Relaxed surfaces of Zn7Ga24O4N26 (Imm2)

Miller indices refer to the conventional cell with roughly a = 9.6 Å, b = 31.2 Å, c = 5.2 Å. A slab's termination, or an adsorbate's site, needn't be the most stable one. Unless it was free, the lattice is the bulk crystal's, which may come from another functional.

A (010) slab (48 Ga, 52 N, 8 O and 14 Zn atoms), relaxed in r2SCAN with the first 72 atoms held:
122
Lattice="9.6368 0 0 0 10.446 0 0 0 29.5146" pbc="T T F"
N 1.602 4.326 11.539
N 4.818 4.328 11.545
N 8.034 4.326 11.539
N 1.602 9.549 11.539
N 8.034 9.549 11.539
N 4.818 9.551 11.545
Ga 1.608 2.36 11.574
Ga 4.818 2.362 11.569
Ga 8.028 2.36 11.574
Ga 1.608 7.583 11.574
Ga 4.818 7.585 11.569
Ga 8.028 7.583 11.574
N 0 1.713 12.479
N 3.214 1.713 12.479
N 6.423 1.713 12.479
Ga 0 4.972 12.457
Ga 3.211 4.971 12.455
Ga 6.426 4.971 12.455
N 0 6.936 12.479
N 3.214 6.936 12.479
N 6.423 6.936 12.479
Ga 0 10.195 12.457
Ga 3.211 10.194 12.455
Ga 6.426 10.194 12.455
Ga 0 2.362 14.314
Ga 3.213 2.362 14.313
Ga 6.424 2.362 14.313
N 0 4.325 14.296
N 3.211 4.325 14.296
N 6.425 4.325 14.296
Ga 0 7.585 14.314
Ga 3.213 7.585 14.313
Ga 6.424 7.585 14.313
N 0 9.548 14.296
N 3.211 9.548 14.296
N 6.425 9.548 14.296
N 1.607 1.714 15.219
N 4.818 1.714 15.219
N 8.03 1.714 15.219
Ga 1.605 4.973 15.201
Ga 4.818 4.973 15.201
Ga 8.031 4.973 15.201
N 1.607 6.937 15.219
N 4.818 6.937 15.219
N 8.03 6.937 15.219
Ga 1.605 10.196 15.201
Ga 4.818 10.196 15.201
Ga 8.031 10.196 15.201
N 1.604 4.324 17.035
N 4.818 4.325 17.035
N 8.032 4.324 17.035
N 1.604 9.547 17.035
N 4.818 9.548 17.035
N 8.032 9.547 17.035
Ga 1.608 2.36 17.059
Ga 4.818 2.36 17.058
Ga 8.029 2.36 17.059
Ga 1.608 7.583 17.059
Ga 4.818 7.583 17.058
Ga 8.029 7.583 17.059
Ga 0 4.973 17.945
Ga 3.21 4.972 17.941
Ga 6.427 4.972 17.941
Ga 0 10.196 17.945
Ga 3.21 10.195 17.941
Ga 6.427 10.195 17.941
N 0 1.716 17.97
N 3.216 1.715 17.976
N 6.421 1.715 17.976
N 0 6.939 17.97
N 3.216 6.938 17.976
N 6.421 6.938 17.976
Zn 0 5.872 7.653
N 0 4.376 8.764
O 3.234 4.419 8.91
O 6.402 4.419 8.91
O 3.229 9.641 8.93
O 6.408 9.641 8.93
N 0 9.676 8.862
Zn 0 2.441 9.008
Zn 0 7.85 9
Zn 3.218 2.49 9.08
Zn 6.419 2.49 9.08
Zn 3.199 7.726 9.098
Zn 6.438 7.726 9.098
N 1.617 1.736 9.743
N 4.818 1.713 9.732
N 8.02 1.736 9.743
Ga 1.623 4.998 9.727
Ga 8.014 4.998 9.727
Ga 4.818 5.057 9.72
N 1.585 6.903 9.707
N 4.818 6.942 9.731
N 8.052 6.903 9.707
Ga 1.588 10.282 9.674
Ga 4.818 10.272 9.722
Ga 8.049 10.282 9.674
Ga 0 2.437 19.793
Ga 3.23 2.448 19.84
Ga 6.406 2.448 19.84
N 0 4.324 19.782
N 3.202 4.348 19.771
N 6.435 4.348 19.771
Ga 3.195 7.609 19.787
Ga 6.441 7.609 19.787
Ga 0 7.669 19.794
N 3.234 9.514 19.81
N 6.402 9.514 19.81
N 0 9.554 19.784
Zn 1.6 5.102 20.434
Zn 8.037 5.102 20.434
Zn 1.62 10.338 20.417
Zn 8.017 10.338 20.417
Zn 4.818 0.021 20.512
Zn 4.818 5.051 20.507
O 1.589 1.807 20.586
O 8.048 1.807 20.586
O 1.584 7.03 20.605
O 8.053 7.03 20.605
N 4.818 1.846 20.655
N 4.818 6.987 20.751
Zn 4.818 8.489 21.852

A (010) slab (48 Ga, 52 N, 8 O and 14 Zn atoms), relaxed in r2SCAN with the first 72 atoms held:
122
Lattice="9.6368 0 0 0 10.446 0 0 0 29.5146" pbc="T T F"
N 1.602 4.326 11.539
N 4.818 4.328 11.545
N 8.034 4.326 11.539
N 1.602 9.549 11.539
N 8.034 9.549 11.539
N 4.818 9.551 11.545
Ga 1.608 2.36 11.574
Ga 4.818 2.362 11.569
Ga 8.028 2.36 11.574
Ga 1.608 7.583 11.574
Ga 4.818 7.585 11.569
Ga 8.028 7.583 11.574
N 0 1.713 12.479
N 3.214 1.713 12.479
N 6.423 1.713 12.479
Ga 0 4.972 12.457
Ga 3.211 4.971 12.455
Ga 6.426 4.971 12.455
N 0 6.936 12.479
N 3.214 6.936 12.479
N 6.423 6.936 12.479
Ga 0 10.195 12.457
Ga 3.211 10.194 12.455
Ga 6.426 10.194 12.455
Ga 0 2.362 14.314
Ga 3.213 2.362 14.313
Ga 6.424 2.362 14.313
N 0 4.325 14.296
N 3.211 4.325 14.296
N 6.425 4.325 14.296
Ga 0 7.585 14.314
Ga 3.213 7.585 14.313
Ga 6.424 7.585 14.313
N 0 9.548 14.296
N 3.211 9.548 14.296
N 6.425 9.548 14.296
N 1.607 1.714 15.219
N 4.818 1.714 15.219
N 8.03 1.714 15.219
Ga 1.605 4.973 15.201
Ga 4.818 4.973 15.201
Ga 8.031 4.973 15.201
N 1.607 6.937 15.219
N 4.818 6.937 15.219
N 8.03 6.937 15.219
Ga 1.605 10.196 15.201
Ga 4.818 10.196 15.201
Ga 8.031 10.196 15.201
N 1.604 4.324 17.035
N 4.818 4.325 17.035
N 8.032 4.324 17.035
N 1.604 9.547 17.035
N 4.818 9.548 17.035
N 8.032 9.547 17.035
Ga 1.608 2.36 17.059
Ga 4.818 2.36 17.058
Ga 8.029 2.36 17.059
Ga 1.608 7.583 17.059
Ga 4.818 7.583 17.058
Ga 8.029 7.583 17.059
Ga 0 4.973 17.945
Ga 3.21 4.972 17.941
Ga 6.427 4.972 17.941
Ga 0 10.196 17.945
Ga 3.21 10.195 17.941
Ga 6.427 10.195 17.941
N 0 1.716 17.97
N 3.216 1.715 17.976
N 6.421 1.715 17.976
N 0 6.939 17.97
N 3.216 6.938 17.976
N 6.421 6.938 17.976
Zn 0 5.824 7.577
N 0 4.379 8.765
O 3.233 4.417 8.911
O 6.404 4.417 8.911
O 3.229 9.642 8.929
O 6.407 9.642 8.929
N 0 9.652 8.863
Zn 0 2.448 9.012
Zn 0 7.816 8.971
Zn 3.214 2.491 9.08
Zn 6.422 2.491 9.08
Zn 3.198 7.728 9.096
Zn 6.438 7.728 9.096
N 1.615 1.729 9.742
N 4.818 1.713 9.73
N 8.022 1.729 9.742
Ga 1.619 5.005 9.725
Ga 8.018 5.005 9.725
Ga 4.818 5.056 9.72
N 1.59 6.907 9.715
N 4.818 6.942 9.73
N 8.047 6.907 9.715
Ga 1.582 10.272 9.673
Ga 4.818 10.271 9.722
Ga 8.055 10.272 9.673
Ga 0 2.436 19.793
Ga 3.236 2.438 19.841
Ga 6.401 2.438 19.841
N 0 4.325 19.784
N 3.203 4.34 19.772
N 6.433 4.34 19.772
Ga 3.2 7.617 19.79
Ga 6.437 7.617 19.79
Ga 0 7.668 19.795
N 3.229 9.519 19.801
N 6.408 9.519 19.801
N 0 9.554 19.785
Zn 1.604 5.102 20.434
Zn 8.033 5.102 20.434
Zn 1.62 10.339 20.419
Zn 8.017 10.339 20.419
Zn 4.818 5.059 20.503
Zn 4.818 10.429 20.543
O 1.589 1.807 20.586
O 8.048 1.807 20.586
O 1.586 7.029 20.603
O 8.051 7.029 20.603
N 4.818 1.819 20.652
N 4.818 6.99 20.75
Zn 4.818 8.437 21.935

A (010) slab (48 Ga, 52 N, 8 O and 14 Zn atoms), relaxed in r2SCAN:
122
Lattice="5.223 0 0 0 19.2735 0 0 0 29.5146" pbc="T T F"
Zn 4.821 0.006 7.355
N 0.821 0.001 8.808
N 0.874 9.636 8.808
Zn 2.742 0.002 8.932
O 0.817 3.228 8.937
O 0.831 6.411 8.93
O 0.83 12.863 8.93
O 0.816 16.047 8.937
Zn 2.746 9.636 9.007
Zn 2.742 3.223 9.093
Zn 2.745 6.453 9.08
Zn 2.744 12.82 9.079
Zn 2.741 16.053 9.092
Ga 0.203 1.619 9.74
N 3.522 1.6 9.721
Ga 0.189 4.839 9.73
N 3.523 4.833 9.729
N 3.55 8.039 9.738
Ga 0.229 8.086 9.664
Ga 0.229 11.187 9.662
N 3.549 11.234 9.736
Ga 0.188 14.435 9.729
N 3.521 14.442 9.728
Ga 0.202 17.657 9.738
N 3.521 17.675 9.72
N 0.917 8.027 11.547
N 0.916 11.248 11.547
N 0.907 1.602 11.559
Ga 2.87 1.6 11.566
N 0.909 4.817 11.555
Ga 2.873 4.828 11.574
Ga 2.883 8.039 11.562
Ga 2.882 11.232 11.559
Ga 2.87 14.446 11.57
N 0.906 14.457 11.556
N 0.906 17.671 11.558
Ga 2.869 17.677 11.564
Ga 0.277 9.636 12.447
Ga 0.258 0.001 12.472
N 3.519 0 12.476
Ga 0.262 3.221 12.466
N 3.521 3.208 12.468
Ga 0.268 6.436 12.456
N 3.526 6.426 12.477
N 3.532 9.637 12.48
Ga 0.266 12.836 12.452
N 3.524 12.848 12.475
Ga 0.26 16.055 12.463
N 3.518 16.066 12.466
N 0.908 -0.002 14.306
Ga 2.871 0.004 14.316
N 0.912 3.21 14.3
Ga 2.875 3.215 14.312
N 0.914 6.424 14.299
Ga 2.877 6.426 14.312
N 0.914 9.638 14.3
Ga 2.878 9.633 14.308
N 0.91 12.849 14.301
Ga 2.872 12.843 14.304
N 0.907 16.063 14.302
Ga 2.87 16.063 14.305
Ga 0.261 1.612 15.211
N 3.521 1.606 15.214
Ga 0.266 4.823 15.207
N 3.526 4.817 15.214
Ga 0.265 8.029 15.203
N 3.525 8.031 15.216
Ga 0.263 11.24 15.202
N 3.523 11.245 15.215
Ga 0.259 14.451 15.198
N 3.519 14.457 15.208
Ga 0.259 17.666 15.21
N 3.519 17.666 15.213
N 0.912 1.607 17.04
N 0.921 4.818 17.035
N 0.914 8.029 17.037
N 0.909 11.247 17.047
Ga 2.874 11.234 17.048
N 0.907 14.455 17.039
Ga 2.87 14.454 17.042
N 0.907 17.663 17.048
Ga 2.877 1.619 17.062
Ga 2.888 4.819 17.068
Ga 2.879 8.019 17.059
Ga 2.872 17.674 17.052
Ga 0.259 0.009 17.944
Ga 0.261 9.627 17.941
Ga 0.259 12.855 17.948
N 3.518 -0.002 17.959
Ga 0.27 3.224 17.956
N 3.528 3.208 17.968
Ga 0.271 6.416 17.953
N 3.529 6.428 17.967
N 3.52 9.638 17.96
N 3.519 12.853 17.956
Ga 0.257 16.051 17.951
N 3.518 16.057 17.957
N 0.909 0.013 19.787
Ga 2.799 0.02 19.786
N 0.938 3.221 19.778
N 0.938 6.416 19.777
N 0.911 9.623 19.785
Ga 2.801 9.616 19.784
Ga 2.814 12.836 19.775
N 0.911 12.855 19.794
N 0.91 16.053 19.795
Ga 2.813 16.072 19.777
Ga 2.84 3.268 19.852
Ga 2.841 6.369 19.851
Zn 0.133 1.635 20.436
Zn 0.134 8.002 20.435
Zn 0.131 11.232 20.421
Zn 0.13 17.676 20.422
Zn 0.134 4.819 20.507
O 3.441 1.592 20.584
O 3.442 8.044 20.584
O 3.429 11.228 20.577
Zn 0.13 14.453 20.582
O 3.427 17.682 20.577
N 3.486 4.819 20.706
N 3.433 14.454 20.707
Zn 2.209 14.449 22.16

A (010) slab (24 Ga, 26 N, 4 O and 7 Zn atoms), relaxed in r2SCAN with the first 24 atoms held:
61
Lattice="5.223 0 0 0 9.6368 0 0 0 27.7053" pbc="T T F"
N 0.898 0 12.487
Ga 2.861 0 12.505
N 0.898 3.211 12.486
Ga 2.861 3.213 12.504
N 0.898 6.425 12.486
Ga 2.861 6.424 12.504
Ga 0.25 1.605 13.392
N 3.509 1.607 13.41
Ga 0.25 4.818 13.391
N 3.509 4.818 13.409
Ga 0.25 8.031 13.392
N 3.509 8.03 13.41
N 0.899 1.604 15.226
N 0.898 4.818 15.226
Ga 2.863 4.818 15.249
N 0.899 8.032 15.226
Ga 2.863 1.608 15.25
Ga 2.863 8.029 15.25
Ga 0.25 0 16.136
Ga 0.251 3.21 16.131
Ga 0.251 6.427 16.131
N 3.507 0 16.161
N 3.508 3.216 16.166
N 3.508 6.421 16.166
N 0.859 0 7.015
O 0.816 3.23 7.13
O 0.816 6.407 7.13
Zn 2.732 0 7.204
Zn 2.728 3.2 7.273
Zn 2.728 6.437 7.273
Ga 0.213 1.56 7.857
N 3.53 1.605 7.929
Ga 0.181 4.818 7.92
N 3.51 4.818 7.923
N 3.53 8.031 7.929
Ga 0.213 8.077 7.857
N 0.9 1.611 9.74
N 0.895 4.818 9.748
N 0.9 8.026 9.74
Ga 2.864 1.601 9.756
Ga 2.857 4.818 9.767
Ga 2.864 8.036 9.756
Ga 0.259 0 10.634
Ga 0.251 3.207 10.64
Ga 0.251 6.43 10.64
N 3.514 0 10.674
N 3.509 3.212 10.671
N 3.509 6.425 10.671
N 0.896 0 17.979
Ga 2.783 0 17.983
N 0.901 3.223 17.978
Ga 2.801 3.208 17.983
N 0.901 6.413 17.978
Ga 2.801 6.429 17.983
Zn 0.119 1.613 18.616
Zn 0.119 8.024 18.616
O 3.416 1.593 18.786
Zn 0.12 4.818 18.769
O 3.416 8.044 18.786
N 3.421 4.818 18.919
Zn 2.192 4.818 20.374
